Relaxed surfaces of YPdAu (Cmcm)

Miller indices refer to the conventional cell with roughly a = 4.5 Å, b = 9.7 Å, c = 5.6 Å. A slab's termination, or an adsorbate's site, needn't be the most stable one. Unless it was free, the lattice is the bulk crystal's, which may come from another functional.

A (010) slab (12 Au, 12 Pd and 12 Y atoms), relaxed in r2SCAN:
36
Lattice="5.8047 0 0 0 8.8904 0 0 0 29.3851" pbc="T T F"
Au 0.037 8.887 7.914
Au 2.866 8.887 7.914
Pd 4.354 2.229 8.739
Pd 4.354 6.666 8.764
Y 1.451 2.161 9.479
Y 1.451 6.726 9.488
Y 4.354 0.009 10.533
Y 4.354 4.437 10.5
Pd 1.451 4.437 11.204
Pd 1.451 0.005 11.364
Au 0.011 2.232 12.385
Au 2.891 2.232 12.385
Au 0.007 6.659 12.354
Au 2.895 6.659 12.354
Pd 4.354 0.003 13.408
Pd 4.354 4.443 13.353
Y 1.451 4.444 14.148
Y 1.451 0.001 14.192
Y 4.354 2.223 15.237
Y 4.354 6.667 15.193
Pd 1.451 2.225 16.032
Pd 1.451 6.664 15.977
Au 2.909 0.009 17.031
Au 5.798 0.009 17.031
Au 2.914 4.436 17.001
Au 5.793 4.436 17.001
Pd 4.354 6.663 18.021
Pd 4.354 2.23 18.181
Y 1.451 2.231 18.885
Y 1.451 6.659 18.852
Y 4.354 4.507 19.906
Y 4.354 8.832 19.897
Pd 1.451 0.001 20.621
Pd 1.451 4.439 20.646
Au 2.939 6.671 21.471
Au 5.768 6.671 21.471

A (011) slab (10 Au, 10 Pd and 10 Y atoms), relaxed in r2SCAN:
30
Lattice="4.4452 0 0 0 11.0394 0 0 0 26.5511" pbc="T T F"
Pd 0 3.965 7.865
Y 2.223 10.239 8.181
Au 2.223 2.469 8.446
Au 0 8.17 8.428
Y 2.223 5.633 8.604
Pd 0 0.785 8.97
Pd 2.223 8.065 10.144
Y 0 3.212 10.528
Au 2.223 0.825 10.804
Au 0 6.404 10.78
Y 0 9.653 11.088
Pd 2.223 4.816 11.481
Pd 0 1.07 12.59
Y 2.223 7.23 12.996
Au 0 4.935 13.276
Au 2.223 10.455 13.276
Y 2.223 2.64 13.555
Pd 0 8.8 13.961
Pd 2.223 5.054 15.07
Y 0 0.217 15.463
Au 2.223 9.045 15.747
Au 0 3.465 15.771
Y 0 6.658 16.023
Pd 2.223 1.804 16.407
Pd 0 9.085 17.581
Y 2.223 4.236 17.947
Au 0 1.7 18.123
Au 2.223 7.401 18.105
Y 2.223 10.67 18.37
Pd 0 5.905 18.686

A (001) slab (12 Au, 12 Pd and 12 Y atoms), relaxed in r2SCAN:
36
Lattice="5.1945 0 0 1.3905 8.0355 0 0 0 32.7141" pbc="T T F"
Au 0.031 0.005 7.861
Y 0.654 2.713 9.14
Y 3.868 6.802 9.129
Pd 3.201 1.496 9.191
Pd 1.223 5.513 9.168
Au 3.298 4.029 10.398
Au 6.463 7.977 10.684
Y 2.568 1.247 12.017
Pd 5.16 2.463 11.98
Y 5.891 5.212 11.961
Pd 3.293 6.459 11.981
Au 3.277 4.014 13.437
Au 0.033 0.013 13.504
Pd 3.305 1.571 14.908
Y 0.699 2.797 14.884
Pd 1.406 5.578 14.9
Y 3.996 6.804 14.902
Au 3.314 4.032 16.344
Au 6.564 8.021 16.37
Y 2.593 1.221 17.83
Pd 5.182 2.447 17.806
Y 5.881 5.249 17.812
Pd 3.277 6.475 17.814
Au 3.259 4.005 19.21
Au 0.016 0.003 19.277
Pd 3.327 1.555 20.734
Y 0.725 2.771 20.697
Pd 1.39 5.595 20.733
Y 3.987 6.841 20.753
Au 3.414 4.077 22.03
Au 6.58 8.024 22.316
Pd 5.286 2.522 23.523
Pd 3.46 6.54 23.546
Y 2.639 1.305 23.574
Y 6.01 5.251 23.585
Au 3.262 4.013 24.853
